Relaxed surfaces of CuSGaSe (Pmm2)

Miller indices refer to the conventional cell with roughly a = 3.9 Å, b = 3.9 Å, c = 5.5 Å. A slab's termination, or an adsorbate's site, needn't be the most stable one. Unless it was free, the lattice is the bulk crystal's, which may come from another functional.

A (001) slab (6 Cu, 6 Ga, 6 S and 6 Se atoms), relaxed in r2SCAN with the first 12 atoms held:
24
Lattice="5.4021 0 0 0.0931 5.4013 0 0 0 30.6842" pbc="T T F"
Cu 0 0 12.585
Cu 2.748 2.701 12.585
S 1.374 1.35 13.784
S 4.121 4.051 13.784
Ga 2.701 0 15.142
Ga 0.047 2.701 15.142
Se 4.075 1.35 16.6
Se 1.42 4.051 16.6
Cu 0 0 18.099
Cu 2.748 2.701 18.099
S 1.374 1.35 19.299
S 4.121 4.051 19.299
Cu 0 0 7.987
S 1.497 1.471 8.237
S 3.998 3.93 8.237
Ga 2.701 0 9.607
Ga 0.047 2.701 9.607
Se 4.078 1.347 11.093
Se 1.417 4.055 11.093
Ga 2.701 0 20.667
Ga 0.047 2.701 20.667
Se 4.271 1.151 22.152
Se 1.224 4.25 22.152
Cu 2.748 2.701 22.463

A (100) slab (8 Cu, 8 Ga, 8 S and 8 Se atoms), relaxed in r2SCAN:
32
Lattice="3.8526 0 0 0 11.0294 0 0 0 29.2871" pbc="T T F"
Se 0 3.983 6.627
Ga 1.926 3.481 7.941
Cu 0 5.225 8.801
S 1.926 6.524 8.876
S 1.926 1.439 9.074
Cu 0 0.39 9.407
Ga 1.926 7.889 10.639
Se 0 9.427 10.654
Se 0 4.002 10.936
Ga 1.926 2.55 11.122
Cu 0 10.869 12.61
S 1.926 6.724 12.698
Cu 0 5.536 12.792
S 1.926 1.085 12.853
Ga 1.926 8.031 14.573
Se 0 9.498 14.622
Ga 1.926 2.517 14.714
Se 0 3.983 14.665
S 1.926 6.599 16.434
Cu 0 0.022 16.495
S 1.926 1.209 16.589
Cu 0 5.355 16.677
Ga 1.926 8.065 18.165
Se 0 9.517 18.351
Ga 1.926 2.374 18.648
Se 0 3.913 18.633
Cu 0 5.905 19.88
S 1.926 6.954 20.214
S 1.926 1.01 20.411
Cu 0 10.74 20.486
Ga 1.926 8.995 21.347
Se 0 9.498 22.66

A (001) slab (3 Cu, 3 Ga, 3 S and 3 Se atoms), relaxed in r2SCAN with the first 4 atoms held:
12
Lattice="3.7868 0 0 0 3.8526 0 0 0 29.1847" pbc="T T F"
Cu 0 0 12.585
S 0 1.926 13.784
Ga 1.893 1.926 15.142
Se 1.893 0 16.6
Cu 0 0 7.317
S 0 1.926 8.121
Ga 1.893 1.926 9.612
Se 1.893 0 11.052
Cu 0 0 18.141
S 0 1.926 19.292
Ga 1.893 1.926 20.717
Se 1.893 0 22.126

A (112) slab (7 Cu, 7 Ga, 7 S and 7 Se atoms), relaxed in r2SCAN with the first 12 atoms held:
28
Lattice="5.4021 0 0 -0.0931 7.7192 0 0 0 25.8562" pbc="T T F"
S 4.121 1.979 10.943
Ga 0.047 3.895 10.929
Se 4.075 5.881 10.984
Cu 0.093 0.178 11.069
S 1.467 0.09 12.872
Ga 2.794 2.005 12.858
Se 1.42 3.991 12.914
Cu 2.748 6.007 12.998
Ga 0.14 0.115 14.788
Se 4.168 2.102 14.843
S 4.121 5.919 14.802
Cu 0.093 4.118 14.927
Se 4.066 1.989 6.739
S 3.953 5.788 7.151
Ga 5.002 0.077 7.619
Cu 5.044 3.892 7.673
Cu 3.014 2.076 8.903
S 1.402 3.797 9.042
Ga 2.633 5.736 9.02
Se 1.489 0.113 9.078
S 1.546 4.005 16.679
Ga 2.782 5.991 16.725
Se 1.529 0.259 16.769
Cu 3.012 2.239 17.007
Ga 5.162 3.948 18.084
Cu 5.094 0.26 18.232
Se 4.023 5.919 18.79
S 4.233 2.149 18.904

A (101) slab (10 Cu, 10 Ga, 10 S and 10 Se atoms), relaxed in r2SCAN with the first 16 atoms held:
40
Lattice="6.6897 0 0 0 7.7052 0 0 0 29.7484" pbc="T T F"
Ga 3.459 1.926 13.313
Ga 3.459 5.779 13.313
Cu 0.279 0 13.427
Cu 0.279 3.853 13.427
Se 4.661 0 14.139
S 1.268 1.926 14.105
Se 4.661 3.853 14.139
S 1.268 5.779 14.105
Ga 1.316 1.926 16.435
Ga 1.316 5.779 16.435
Cu 4.825 0 16.548
Cu 4.825 3.853 16.548
S 5.814 1.926 17.227
S 5.814 5.779 17.227
Se 2.517 0 17.26
Se 2.517 3.853 17.26
Se 2.235 0.19 7.678
Se 2.235 3.663 7.678
Cu 4.542 0.019 7.833
Cu 4.542 3.834 7.833
Ga 1.328 5.779 7.826
S 5.639 1.926 7.934
S 5.646 5.779 7.995
Cu 2.464 3.862 10.067
Cu 2.464 7.696 10.067
Ga 5.604 1.926 10.169
Ga 5.615 5.779 10.324
Se 0.184 0.013 11.034
S 3.41 1.926 10.99
Se 0.184 3.84 11.034
S 3.401 5.779 10.992
Ga 5.899 1.926 19.499
Ga 5.771 5.779 19.62
Cu 2.645 3.88 19.752
Cu 2.645 7.678 19.752
S 3.722 1.926 20.272
S 3.663 5.779 20.375
Se 0.29 0.021 20.521
Se 0.29 3.832 20.521
Ga 5.078 1.926 22.405
